Relaxed surfaces of CsBe6Si9P15 (Cmcm)

Miller indices refer to the conventional cell with roughly a = 3.6 Å, b = 87.1 Å, c = 7.2 Å. A slab's termination, or an adsorbate's site, needn't be the most stable one. Unless it was free, the lattice is the bulk crystal's, which may come from another functional.

A (010) slab (12 Be, 2 Cs, 30 P and 18 Si atoms), relaxed in r2SCAN+rVV10:
62
Lattice="3.5895 0 0 0 7.218 0 0 0 57.0811" pbc="T T F"
P 0 1.804 8.338
Cs 0 5.413 8.326
Si 1.795 1.804 9.665
P 1.795 3.691 10.918
P 1.795 7.136 10.918
Si 0 0.015 12.291
Si 0 3.594 12.291
P 0 5.413 13.64
P 0 1.804 13.667
Be 1.795 5.413 14.837
Be 1.795 1.804 14.852
P 1.795 3.614 16.031
P 1.795 7.213 16.031
Si 0 3.614 17.398
Si 0 7.213 17.398
P 0 1.804 18.749
P 0 5.413 18.769
Be 1.795 1.804 19.936
Be 1.795 5.413 19.966
P 1.795 0.018 21.138
P 1.795 3.591 21.138
Si 0 0.021 22.505
Si 0 3.588 22.505
P 0 5.413 23.816
P 0 1.804 23.916
Be 1.795 5.413 24.965
Be 1.795 1.804 25.144
P 1.795 3.68 26.251
P 1.795 7.147 26.251
Si 0 4.2 27.531
Si 0 6.627 27.531
Si 0 0.591 29.55
Si 0 3.018 29.55
P 1.795 0.071 30.83
P 1.795 3.538 30.83
Be 1.795 5.413 31.937
Be 1.795 1.804 32.116
P 0 5.413 33.165
P 0 1.804 33.266
Si 0 3.63 34.577
Si 0 7.197 34.577
P 1.795 3.627 35.944
P 1.795 7.2 35.944
Be 1.795 1.804 37.115
Be 1.795 5.413 37.145
P 0 1.804 38.313
P 0 5.413 38.332
Si 0 0.005 39.683
Si 0 3.604 39.683
P 1.795 0.005 41.051
P 1.795 3.604 41.051
Be 1.795 1.804 42.245
Be 1.795 5.413 42.229
P 0 1.804 43.441
P 0 5.413 43.414
Si 0 3.624 44.79
Si 0 7.203 44.79
P 1.795 0.082 46.163
P 1.795 3.527 46.163
Si 1.795 5.413 47.416
P 0 5.413 48.743
Cs 0 1.804 48.755

A (011) slab (36 Be, 6 Cs, 90 P and 54 Si atoms), relaxed in r2SCAN+rVV10:
186
Lattice="3.5895 0 0 0 87.5834 0 0 0 26.6807" pbc="T T F"
P 1.795 16.939 7.717
P 1.795 38.831 8.111
P 0 82.345 8.138
P 0 60.885 8.184
P 1.795 33.46 8.406
P 1.795 12.199 8.526
Si 0 16.102 8.646
Be 0 39.766 8.559
P 0 77.188 8.595
Be 1.795 83.26 8.572
P 0 55.994 8.689
P 1.795 28.231 8.829
Be 0 34.447 8.803
Si 1.795 59.772 8.837
P 1.795 7.254 8.979
Be 1.795 78.165 8.968
P 1.795 23.257 9.083
P 0 51.01 9.115
P 0 71.897 9.109
Be 0 29.266 9.263
Si 0 11.228 9.353
P 0 46.07 9.42
Cs 0 19.932 9.53
Si 1.795 55.02 9.518
Be 1.795 72.923 9.496
P 1.795 2.077 9.566
Si 0 24.397 9.613
Cs 0 66.829 9.673
Si 0 6.245 9.769
Si 1.795 44.866 9.832
P 1.795 85.034 9.835
Si 1.795 37.527 9.866
P 0 41.436 9.898
Si 1.795 49.993 9.886
P 1.795 63.709 9.87
Si 0 86.307 9.91
P 0 36.171 10.047
Si 0 62.401 10.014
Si 0 81.22 10.018
P 1.795 79.869 10.237
Si 1.795 32.334 10.267
Si 0 0.984 10.371
Be 1.795 13.496 10.426
P 0 14.699 10.356
P 0 30.976 10.505
Si 1.795 42.648 10.499
Si 0 76.039 10.454
Be 0 57.226 10.629
P 1.795 58.418 10.571
P 1.795 74.684 10.682
Si 1.795 27.287 10.755
Be 1.795 8.471 10.92
P 0 9.669 10.897
P 1.795 53.439 11.044
Si 0 70.92 11.044
Be 0 52.243 11.054
P 0 25.917 11.177
P 1.795 69.521 11.194
Be 1.795 3.456 11.261
P 0 4.648 11.277
Be 0 47.195 11.349
P 1.795 48.391 11.392
P 1.795 17.606 11.687
P 1.795 38.933 11.678
Be 0 40.104 11.686
P 0 82.702 11.783
Be 1.795 83.89 11.791
Be 0 35.054 11.93
Si 0 16.254 12.029
P 1.795 33.848 11.993
P 0 61.366 12.045
Be 1.795 78.758 12.11
Si 1.795 59.992 12.192
P 0 77.558 12.173
P 1.795 12.546 12.376
Be 0 29.937 12.415
P 1.795 28.713 12.536
Si 0 11.189 12.607
P 0 56.27 12.57
Be 1.795 73.659 12.606
P 0 72.456 12.728
Si 0 1.033 12.773
Si 1.795 54.911 12.796
P 1.795 7.475 12.853
Si 1.795 42.713 12.888
Si 0 6.108 13.017
P 0 51.232 12.975
Si 1.795 49.868 13.138
P 1.795 2.362 13.176
P 0 20.365 13.233
Cs 1.795 23.398 13.164
Si 1.795 68.541 13.222
P 0 46.142 13.258
P 0 41.441 13.422
P 0 67.218 13.448
Si 1.795 19.043 13.458
Si 1.795 37.716 13.543
Cs 1.795 64.185 13.517
P 1.795 85.221 13.505
P 0 36.351 13.706
Si 0 81.475 13.663
Si 1.795 44.871 13.793
P 1.795 80.108 13.827
Si 1.795 32.673 13.885
Si 0 86.55 13.907
P 0 15.128 13.953
Be 1.795 13.925 14.075
P 0 31.314 14.11
P 1.795 58.871 14.144
Si 0 76.394 14.074
Be 0 57.647 14.266
P 1.795 75.037 14.305
P 0 10.025 14.507
Si 1.795 27.591 14.489
Be 1.795 8.825 14.571
P 0 26.217 14.635
P 1.795 53.735 14.687
Si 0 71.329 14.652
Be 0 52.529 14.751
Be 1.795 3.693 14.89
P 0 4.881 14.897
Be 0 47.48 14.995
P 1.795 48.65 15.003
P 1.795 69.978 14.994
P 1.795 39.192 15.289
Be 0 40.388 15.332
P 0 82.935 15.404
Be 1.795 84.128 15.419
P 1.795 18.062 15.487
P 0 61.666 15.504
Si 0 16.663 15.637
P 1.795 34.144 15.637
Be 0 35.34 15.627
P 0 77.915 15.784
Be 1.795 79.112 15.76
Si 1.795 60.297 15.926
P 1.795 12.899 15.999
P 1.795 29.165 16.11
Be 0 30.358 16.052
Si 0 11.544 16.226
Si 1.795 44.935 16.182
P 0 56.607 16.176
P 0 72.884 16.325
Be 1.795 74.087 16.255
Si 0 86.6 16.31
P 1.795 7.714 16.444
Si 1.795 55.249 16.414
P 0 51.413 16.633
Si 0 6.364 16.663
Si 0 25.182 16.666
Si 0 1.277 16.771
P 1.795 2.55 16.846
P 1.795 23.874 16.811
Si 1.795 37.591 16.795
Si 1.795 42.717 16.848
P 0 46.147 16.782
Si 1.795 50.056 16.815
Si 0 81.338 16.912
Cs 0 20.755 17.008
Si 0 63.186 17.068
P 1.795 85.506 17.114
Be 1.795 14.661 17.185
Si 1.795 32.563 17.163
Cs 0 67.651 17.151
P 0 41.513 17.261
Si 0 76.356 17.328
Be 0 58.318 17.418
P 0 15.687 17.572
P 0 36.574 17.566
P 1.795 64.327 17.597
Be 1.795 9.418 17.713
P 1.795 80.33 17.702
Si 1.795 27.811 17.844
Be 0 53.136 17.878
P 1.795 59.353 17.852
P 0 31.589 17.992
Si 0 71.482 18.034
Be 1.795 4.324 18.109
P 0 10.395 18.086
Be 0 47.818 18.121
P 1.795 75.384 18.154
P 1.795 54.123 18.274
P 0 5.239 18.543
P 0 26.698 18.496
P 1.795 48.753 18.57
P 1.795 70.645 18.964

A (011) slab (36 Be, 6 Cs, 90 P and 54 Si atoms), relaxed in r2SCAN+rVV10:
186
Lattice="3.5895 0 0 0 87.5834 0 0 0 26.6807" pbc="T T F"
P 1.795 16.976 7.813
P 1.795 38.797 8.122
P 0 60.884 8.124
P 0 82.362 8.099
P 1.795 33.455 8.454
P 0 77.219 8.52
Be 1.795 83.276 8.538
P 1.795 12.237 8.612
Be 0 39.736 8.574
P 0 55.98 8.641
Si 0 16.148 8.74
Be 0 34.439 8.837
Si 1.795 59.755 8.763
P 1.795 28.231 8.882
Be 1.795 78.194 8.904
P 1.795 7.282 9.023
P 0 71.931 8.999
P 0 50.985 9.085
P 1.795 23.23 9.174
Be 0 29.261 9.313
Si 0 11.249 9.418
P 0 46.047 9.395
Be 1.795 72.952 9.391
Si 1.795 55.003 9.46
P 1.795 2.096 9.574
Cs 0 19.943 9.631
Cs 0 66.814 9.573
Si 0 24.375 9.679
Si 0 6.262 9.795
Si 1.795 44.846 9.809
Si 1.795 49.961 9.846
P 1.795 63.708 9.794
P 1.795 85.052 9.802
Si 1.795 37.515 9.89
P 0 41.415 9.906
Si 0 62.4 9.948
Si 0 86.324 9.893
Si 0 81.237 9.979
P 0 36.157 10.087
P 1.795 79.885 10.191
Si 1.795 32.333 10.325
Si 0 0.999 10.378
P 0 14.733 10.447
Si 0 76.061 10.373
Be 1.795 13.539 10.524
Si 1.795 42.633 10.502
P 1.795 58.418 10.515
P 0 30.974 10.556
Be 0 57.227 10.58
P 1.795 74.703 10.593
Si 1.795 27.276 10.805
Si 0 70.937 10.929
Be 1.795 8.49 10.978
P 0 9.688 10.962
Be 0 52.235 11.018
P 1.795 53.431 10.998
P 1.795 69.535 11.067
P 0 25.91 11.237
Be 1.795 3.468 11.276
P 0 4.662 11.3
Be 0 47.176 11.329
P 1.795 48.374 11.369
P 1.795 38.923 11.699
Be 0 40.096 11.7
P 1.795 17.618 11.807
P 0 82.714 11.753
Be 1.795 83.904 11.767
P 1.795 33.85 12.045
Be 0 35.054 11.975
P 0 61.371 11.981
Si 0 16.264 12.138
Si 1.795 59.997 12.137
P 0 77.562 12.11
Be 1.795 78.764 12.056
P 1.795 12.563 12.46
Be 0 29.93 12.467
P 0 56.271 12.521
Be 1.795 73.659 12.507
P 1.795 28.707 12.588
P 0 72.459 12.624
Si 0 11.204 12.683
Si 1.795 54.911 12.745
Si 0 1.035 12.777
P 1.795 7.478 12.901
Si 1.795 42.711 12.889
P 0 51.227 12.938
Si 0 6.107 13.053
Si 1.795 49.862 13.108
Si 1.795 68.542 13.094
P 1.795 2.365 13.185
Cs 1.795 23.4 13.218
P 0 46.142 13.25
P 0 67.218 13.311
P 0 20.366 13.37
P 0 41.441 13.431
Cs 1.795 64.183 13.463
P 1.795 85.218 13.495
Si 1.795 19.042 13.587
Si 1.795 37.722 13.573
Si 0 81.476 13.628
P 0 36.356 13.743
Si 1.795 44.872 13.792
P 1.795 80.106 13.78
Si 1.795 32.672 13.936
Si 0 86.548 13.904
Si 0 76.379 13.998
P 0 15.125 14.056
P 1.795 58.876 14.092
Be 1.795 13.924 14.174
P 0 31.313 14.16
Be 0 57.653 14.214
P 1.795 75.021 14.221
Si 1.795 27.587 14.543
Si 0 71.319 14.542
Be 1.795 8.82 14.625
P 0 10.021 14.57
P 1.795 53.734 14.635
P 0 26.213 14.699
Be 0 52.53 14.706
Be 1.795 3.679 14.914
P 0 4.87 14.927
P 1.795 69.966 14.874
Be 0 47.487 14.981
P 1.795 48.66 14.982
P 1.795 39.21 15.312
Be 0 40.407 15.352
P 0 61.673 15.444
P 0 82.922 15.381
Be 1.795 84.115 15.405
P 1.795 18.049 15.614
P 1.795 34.153 15.683
Be 0 35.349 15.663
P 0 77.895 15.718
Be 1.795 79.094 15.703
Si 0 16.647 15.751
Si 1.795 60.307 15.875
P 1.795 12.88 16.087
Be 0 30.357 16.101
P 0 56.61 16.125
P 1.795 29.165 16.166
Si 1.795 44.951 16.179
P 0 72.85 16.234
Be 1.795 74.045 16.157
Si 0 11.523 16.308
Si 0 86.585 16.302
Si 1.795 55.25 16.356
P 1.795 7.699 16.489
P 0 51.427 16.594
Si 0 6.346 16.701
Si 0 25.183 16.733
Si 0 1.26 16.787
Si 1.795 37.622 16.835
P 0 46.168 16.775
Si 1.795 50.069 16.79
P 1.795 2.531 16.879
P 1.795 23.876 16.887
Si 1.795 42.737 16.872
Si 0 81.321 16.886
Si 0 63.208 17.002
Cs 0 67.641 17.05
Cs 0 20.77 17.108
P 1.795 85.488 17.107
Si 1.795 32.581 17.221
Be 1.795 14.632 17.289
P 0 41.537 17.286
Si 0 76.334 17.263
Be 0 58.322 17.368
P 1.795 64.353 17.506
P 0 36.598 17.595
P 0 15.653 17.682
P 1.795 80.301 17.658
Be 1.795 9.39 17.777
Be 0 53.145 17.844
P 1.795 59.353 17.799
Si 1.795 27.828 17.918
Si 0 71.435 17.941
P 0 31.603 18.04
Be 1.795 4.308 18.143
Be 0 47.847 18.107
P 1.795 75.346 18.069
P 0 10.365 18.161
P 1.795 54.129 18.227
P 0 5.221 18.582
P 0 26.7 18.556
P 1.795 48.786 18.558
P 1.795 70.607 18.868

A (171) slab (48 Be, 8 Cs, 120 P and 72 Si atoms), relaxed in r2SCAN+rVV10 with the first 91 atoms held:
248
Lattice="8.0612 0 0 -2.4672 45.0691 0 0 0 28.6909" pbc="T T F"
P 3.037 30.808 12.128
P 5.542 33.662 12.08
Be -1.72 40.138 12.089
P 0.713 11.591 12.191
Si 3.922 37.478 12.231
P 6.376 8.696 12.283
Cs 0.712 27.97 12.272
Si 0.459 4.924 12.412
P 3.898 6.239 12.447
Be 1.511 34.795 12.372
Si -0.917 32.13 12.507
Si 4.743 29.419 12.646
Si 1.515 20.564 12.845
P 7.129 1.397 12.858
Be -0.886 17.879 12.99
Si 4.756 15.213 13.13
P -0.087 24.554 13.051
P 2.31 43.897 13.058
P 5.469 21.904 13.152
P -0.121 41.103 13.159
Be 2.345 12.523 13.269
P 3.144 19.055 13.293
P 5.542 38.586 13.349
Be 0.747 0.114 13.39
Si -0.089 9.865 13.404
P 3.122 35.752 13.446
Si 3.691 2.565 13.464
Si 2.633 4.654 13.458
Be 5.577 7.105 13.532
P 0.734 16.537 13.476
Si 3.945 42.423 13.518
P 6.376 13.702 13.573
P 0.712 33.234 13.629
Be 1.511 39.766 13.653
P 3.977 11.186 13.763
P -1.613 30.384 13.77
Si -0.899 37.076 13.791
P 1.546 8.392 13.864
P 3.943 27.735 13.871
Be 4.743 34.41 13.932
P 7.255 5.823 14.064
Si 2.341 31.725 14.077
Si -0.886 22.87 14.276
Si 4.774 20.159 14.415
P 2.426 0.98 14.475
Si 5.864 2.296 14.51
Be 2.345 17.494 14.55
Cs 3.144 24.319 14.65
P 5.542 43.593 14.639
Si -0.065 14.811 14.691
P 3.143 40.697 14.731
Be 5.577 12.151 14.833
P 6.376 18.627 14.842
P 0.819 21.481 14.794
P 0.712 38.204 14.91
Be 1.511 44.61 14.901
Si 3.18 9.46 14.978
P 3.956 16.137 15.028
P -1.698 35.349 15.006
Be 0.747 6.877 15.133
P 1.546 13.283 15.124
Si -0.923 42.027 15.056
P 1.439 30.006 15.24
P 3.943 32.86 15.192
Be 4.743 39.336 15.201
P 7.176 10.789 15.303
Si 2.323 36.676 15.343
P 4.777 7.894 15.395
Cs -0.886 27.168 15.384
Si 6.922 4.122 15.524
Be -0.087 33.993 15.484
P 2.3 5.437 15.559
Si 5.546 31.327 15.62
Si 3.144 28.617 15.758
P 5.531 0.595 15.97
Si -0.083 19.761 15.958
Be 5.577 17.077 16.102
Si 3.157 14.411 16.243
P 6.376 23.752 16.163
P 0.712 43.095 16.17
P 3.871 21.102 16.264
P -1.719 40.3 16.271
Be 0.747 11.721 16.381
P 1.546 18.252 16.405
Si 6.374 9.063 16.516
P 3.943 37.784 16.461
Be 4.743 44.381 16.502
Si 2.093 1.763 16.576
Si 1.034 3.852 16.571
P 7.197 15.735 16.589
P 1.524 34.949 16.558
Cs 4.649 21.137 6.536
P 5.167 2.269 8.248
P 3.568 0.686 8.367
Si 0.418 4.295 8.383
P 1.771 20.158 8.44
P -2.102 41.914 8.449
P -0.804 17.534 8.512
P 4.363 40.32 8.573
P 4.922 14.816 8.722
P 3.15 23.519 8.678
P 1.107 36.588 8.716
P 2.396 12.217 8.811
Si -0.241 20.842 8.795
Cs 2.481 29.041 8.839
P 4.592 31.952 8.83
P -0.526 35.012 8.78
Be 6.272 19.241 8.916
Be 6.933 1.405 8.999
P 0.073 9.444 9.049
Be 1.358 13.953 9.028
Si 2.918 15.566 8.96
P 5.546 6.83 9.075
Be 4.587 8.648 9.283
Si 6.149 10.243 9.251
Be -0.36 41.151 9.3
Si 2.112 44.07 9.266
Si 5.389 38.673 9.526
P 0.658 2.345 9.644
Si 2.053 5.334 9.64
P 1.782 24.846 9.643
Be 2.844 35.807 9.575
Be 0.693 18.552 9.729
Si 3.014 21.508 9.767
Si 0.499 33.38 9.792
Si 6.369 16.066 9.915
Si 5.912 30.668 9.934
P 4.082 44.657 9.938
Be 3.885 13.242 10.014
P -0.914 22.609 9.976
P 1.465 42.021 9.964
Be 2.354 1.026 10.229
Si 1.519 10.763 10.201
P 4.702 19.95 10.168
P 4.706 36.646 10.237
P -0.73 39.332 10.24
Si 5.205 3.285 10.325
Be 7.053 7.871 10.32
P 2.383 17.289 10.343
Si 4.336 5.485 10.352
Si 5.586 43.065 10.378
P -0.101 14.511 10.459
P -0.081 31.341 10.5
P 2.441 34.015 10.549
Be 3.153 40.632 10.454
P 5.61 11.963 10.613
P 3.127 9.211 10.724
P 5.576 28.659 10.706
Be -1.668 35.242 10.743
Si 0.757 37.697 10.652
P 0.777 6.644 10.941
Si 4.028 32.44 10.914
Si 0.737 23.586 11.221
Si 6.361 20.955 11.342
Cs 4.956 25.202 11.302
P 3.987 1.757 11.423
Si 7.411 3.102 11.374
Be 3.944 18.289 11.425
P -0.914 44.38 11.421
Si 1.519 15.598 11.609
Be 7.179 12.937 11.709
P -0.058 19.416 11.678
P 2.328 38.992 11.683
P 4.709 41.479 11.666
Be 5.575 0.342 11.8
P 2.439 22.261 11.774
Si 4.758 10.273 11.874
P 5.573 16.932 11.879
P -0.134 36.129 11.945
Be 2.368 7.695 12.01
P 3.167 14.064 11.983
Si 0.667 42.844 11.96
Be 3.987 6.278 16.615
Si 2.331 41.592 16.626
P 2.411 10.396 16.829
P 4.757 12.912 16.809
P -0.926 32.479 16.752
Be -0.092 38.978 16.798
P 4.836 29.603 16.909
Si 5.583 36.266 16.886
P 2.374 26.916 16.992
P 5.678 4.99 17.115
P -0.072 7.583 17.077
Si 0.724 30.976 17.123
Be 3.141 33.638 17.055
Si 5.694 21.993 17.365
Si 4.229 1.52 17.642
Si 3.09 19.386 17.568
P 3.933 42.786 17.745
P 0.47 0.684 17.78
Be 0.598 16.737 17.795
P 4.636 17.822 17.825
Si 6.298 14.213 17.9
P -0.692 20.566 17.906
P 1.508 39.933 17.902
Be 3.929 11.282 18.044
P -0.865 37.38 18.015
Si 1.55 8.791 18.108
P 4.718 34.594 18.148
P 2.334 15.262 18.239
Si 5.467 41.154 18.224
Be 0.475 43.354 18.171
Be 7.205 5.948 18.322
P -0.273 12.54 18.251
P -0.121 29.276 18.335
P 2.31 32.079 18.314
Be 3.2 38.616 18.43
P 2.999 7.083 18.492
P 5.583 9.843 18.53
Si 5.507 3.286 18.57
Cs 1.463 23.324 18.579
Si 0.722 35.796 18.55
P 0.729 4.4 18.717
Si 1.809 28.131 18.738
Be -1.636 33.3 18.73
Si 3.933 30.564 18.778
Si 1.674 13.224 18.94
Be 4.207 16.095 18.917
Si 6.208 18.912 18.949
Cs 5.631 26.133 18.952
Si 4.941 7.772 19.21
Be 7.455 10.694 19.168
Be 2.445 43.193 19.205
P 1.364 44.999 19.247
Si 7.674 2.394 19.334
Be 2.701 5.134 19.283
P -0.971 42.374 19.345
P 5.098 22.705 19.411
Be 5.719 37.944 19.428
Si 4.169 36.319 19.517
Si 1.108 41.505 19.526
Si -0.899 44.699 19.508
P 2.498 20.06 19.594
P 4.673 39.696 19.637
P -0.577 17.138 19.664
Si 4.59 20.604 19.683
P 2.167 37.07 19.731
P 5.992 15.424 19.795
Be 0.888 32.616 19.785
P 2.718 11.592 19.904
Si -0.601 30.928 19.856
P -0.174 34.338 19.929
P 1.163 9.954 20.018
P 5.439 31.704 19.986
P 3.621 28.71 20.065
P 4.521 4.516 20.242
P 6.003 6.216 20.238
P 1.882 27.719 20.878

A (171) slab (48 Be, 8 Cs, 120 P and 72 Si atoms), relaxed in r2SCAN+rVV10 with the first 91 atoms held:
248
Lattice="8.0612 0 0 -2.4672 45.0691 0 0 0 28.6909" pbc="T T F"
P 3.037 30.808 12.128
P 5.542 33.662 12.08
Be -1.72 40.138 12.089
P 0.713 11.591 12.191
Si 3.922 37.478 12.231
P 6.376 8.696 12.283
Cs 0.712 27.97 12.272
Si 0.459 4.924 12.412
P 3.898 6.239 12.447
Be 1.511 34.795 12.372
Si -0.917 32.13 12.507
Si 4.743 29.419 12.646
Si 1.515 20.564 12.845
P 7.129 1.397 12.858
Be -0.886 17.879 12.99
Si 4.756 15.213 13.13
P -0.087 24.554 13.051
P 2.31 43.897 13.058
P 5.469 21.904 13.152
P -0.121 41.103 13.159
Be 2.345 12.523 13.269
P 3.144 19.055 13.293
P 5.542 38.586 13.349
Be 0.747 0.114 13.39
Si -0.089 9.865 13.404
P 3.122 35.752 13.446
Si 3.691 2.565 13.464
Si 2.633 4.654 13.458
Be 5.577 7.105 13.532
P 0.734 16.537 13.476
Si 3.945 42.423 13.518
P 6.376 13.702 13.573
P 0.712 33.234 13.629
Be 1.511 39.766 13.653
P 3.977 11.186 13.763
P -1.613 30.384 13.77
Si -0.899 37.076 13.791
P 1.546 8.392 13.864
P 3.943 27.735 13.871
Be 4.743 34.41 13.932
P 7.255 5.823 14.064
Si 2.341 31.725 14.077
Si -0.886 22.87 14.276
Si 4.774 20.159 14.415
P 2.426 0.98 14.475
Si 5.864 2.296 14.51
Be 2.345 17.494 14.55
Cs 3.144 24.319 14.65
P 5.542 43.593 14.639
Si -0.065 14.811 14.691
P 3.143 40.697 14.731
Be 5.577 12.151 14.833
P 6.376 18.627 14.842
P 0.819 21.481 14.794
P 0.712 38.204 14.91
Be 1.511 44.61 14.901
Si 3.18 9.46 14.978
P 3.956 16.137 15.028
P -1.698 35.349 15.006
Be 0.747 6.877 15.133
P 1.546 13.283 15.124
Si -0.923 42.027 15.056
P 1.439 30.006 15.24
P 3.943 32.86 15.192
Be 4.743 39.336 15.201
P 7.176 10.789 15.303
Si 2.323 36.676 15.343
P 4.777 7.894 15.395
Cs -0.886 27.168 15.384
Si 6.922 4.122 15.524
Be -0.087 33.993 15.484
P 2.3 5.437 15.559
Si 5.546 31.327 15.62
Si 3.144 28.617 15.758
P 5.531 0.595 15.97
Si -0.083 19.761 15.958
Be 5.577 17.077 16.102
Si 3.157 14.411 16.243
P 6.376 23.752 16.163
P 0.712 43.095 16.17
P 3.871 21.102 16.264
P -1.719 40.3 16.271
Be 0.747 11.721 16.381
P 1.546 18.252 16.405
Si 6.374 9.063 16.516
P 3.943 37.784 16.461
Be 4.743 44.381 16.502
Si 2.093 1.763 16.576
Si 1.034 3.852 16.571
P 7.197 15.735 16.589
P 1.524 34.949 16.558
Cs 4.663 21.184 6.541
P 5.172 2.268 8.248
P 3.57 0.69 8.37
P 1.777 20.158 8.437
P -2.1 41.914 8.449
Si 0.351 4.345 8.511
P -0.804 17.537 8.514
P 4.363 40.322 8.572
P 4.921 14.819 8.723
P 3.127 23.529 8.673
P 1.108 36.588 8.715
P 2.398 12.222 8.813
Si -0.235 20.841 8.788
Cs 2.475 29.025 8.841
P 4.581 31.942 8.827
P -0.521 35.009 8.793
Be 6.272 19.244 8.912
Be 6.935 1.407 9.005
P 0.07 9.454 9.049
Be 1.358 13.957 9.027
Si 2.918 15.57 8.961
P 5.557 6.858 9.073
Si 6.145 10.253 9.248
Be 4.58 8.661 9.281
Be -0.358 41.151 9.3
Si 2.112 44.072 9.268
Si 5.391 38.673 9.52
Si 2.102 5.354 9.614
Be 2.848 35.811 9.575
P 0.659 2.34 9.669
Be 0.693 18.555 9.731
P 1.772 24.86 9.654
Si 3.008 21.516 9.764
Si 0.505 33.374 9.79
Si 6.369 16.068 9.915
Si 5.909 30.664 9.929
P 4.084 44.656 9.935
Be 3.885 13.246 10.015
P -0.907 22.602 9.976
P 1.466 42.022 9.963
Be 2.357 1.028 10.234
Si 1.518 10.768 10.201
P 4.702 19.96 10.163
P 4.707 36.648 10.237
P -0.73 39.333 10.241
Si 5.207 3.292 10.321
Si 4.362 5.502 10.349
Be 7.062 7.884 10.318
P 2.384 17.292 10.344
Si 5.589 43.064 10.378
P -0.101 14.513 10.459
P -0.083 31.336 10.502
P 2.447 34.018 10.547
Be 3.155 40.633 10.452
P 5.608 11.967 10.616
P 3.122 9.213 10.723
P 5.578 28.658 10.705
Be -1.672 35.245 10.747
Si 0.757 37.699 10.652
P 0.772 6.619 10.92
Si 4.028 32.438 10.913
Si 0.733 23.583 11.221
Si 6.362 20.956 11.342
Cs 4.963 25.2 11.282
P 3.991 1.762 11.422
Si 7.409 3.101 11.382
Be 3.946 18.293 11.424
P -0.912 44.378 11.422
Si 1.52 15.6 11.609
Be 7.18 12.938 11.71
P -0.058 19.416 11.679
P 2.329 38.992 11.683
P 4.71 41.479 11.666
Be 5.575 0.343 11.798
P 2.437 22.262 11.775
Si 4.757 10.272 11.873
P 5.573 16.933 11.879
P -0.134 36.129 11.944
Be 2.367 7.691 12.005
P 3.166 14.066 11.984
Si 0.668 42.842 11.959
Be 3.987 6.277 16.615
Si 2.331 41.592 16.625
P 2.41 10.395 16.828
P 4.756 12.913 16.81
P -0.927 32.479 16.752
Be -0.091 38.98 16.797
P 4.835 29.603 16.913
Si 5.583 36.266 16.886
P 2.371 26.909 16.98
P 5.678 4.99 17.115
P -0.073 7.583 17.077
Si 0.724 30.975 17.124
Be 3.14 33.639 17.055
Si 5.696 21.991 17.363
Si 4.228 1.517 17.642
Si 3.092 19.387 17.565
P 3.933 42.785 17.744
P 0.47 0.683 17.779
Be 0.6 16.735 17.793
P 4.635 17.822 17.827
Si 6.299 14.212 17.899
P -0.69 20.565 17.909
P 1.509 39.934 17.9
Be 3.93 11.28 18.044
P -0.865 37.38 18.015
Si 1.55 8.79 18.108
P 4.717 34.594 18.147
P 2.334 15.262 18.24
Si 5.469 41.156 18.225
Be 0.474 43.348 18.173
Be 7.205 5.947 18.322
P -0.273 12.54 18.252
P -0.12 29.274 18.338
P 2.309 32.082 18.314
Be 3.2 38.616 18.43
P 2.999 7.083 18.492
P 5.583 9.843 18.531
Si 5.507 3.284 18.571
Cs 1.461 23.336 18.568
Si 0.722 35.798 18.55
P 0.728 4.399 18.717
Si 1.806 28.118 18.73
Be -1.639 33.3 18.732
Si 3.93 30.566 18.781
Si 1.674 13.223 18.941
Be 4.206 16.094 18.917
Si 6.21 18.911 18.949
Cs 5.632 26.146 18.951
Si 4.941 7.771 19.21
Be 7.454 10.693 19.169
Be 2.445 43.19 19.204
P 1.364 44.996 19.247
Si 7.673 2.393 19.333
Be 2.699 5.134 19.283
P 5.095 22.703 19.408
Be 5.719 37.944 19.429
P -0.972 42.371 19.353
Si 4.169 36.319 19.518
Si 1.11 41.501 19.532
Si -0.9 44.697 19.507
P 2.501 20.066 19.592
P 4.673 39.696 19.635
P -0.577 17.135 19.661
Si 4.597 20.601 19.686
P 2.167 37.07 19.731
P 5.991 15.424 19.794
Be 0.886 32.62 19.784
P 2.718 11.591 19.903
Si -0.603 30.934 19.854
P -0.176 34.341 19.929
P 1.162 9.954 20.018
P 5.436 31.707 19.99
P 3.614 28.704 20.051
P 4.519 4.515 20.24
P 6.003 6.214 20.239
P 1.884 27.691 20.865
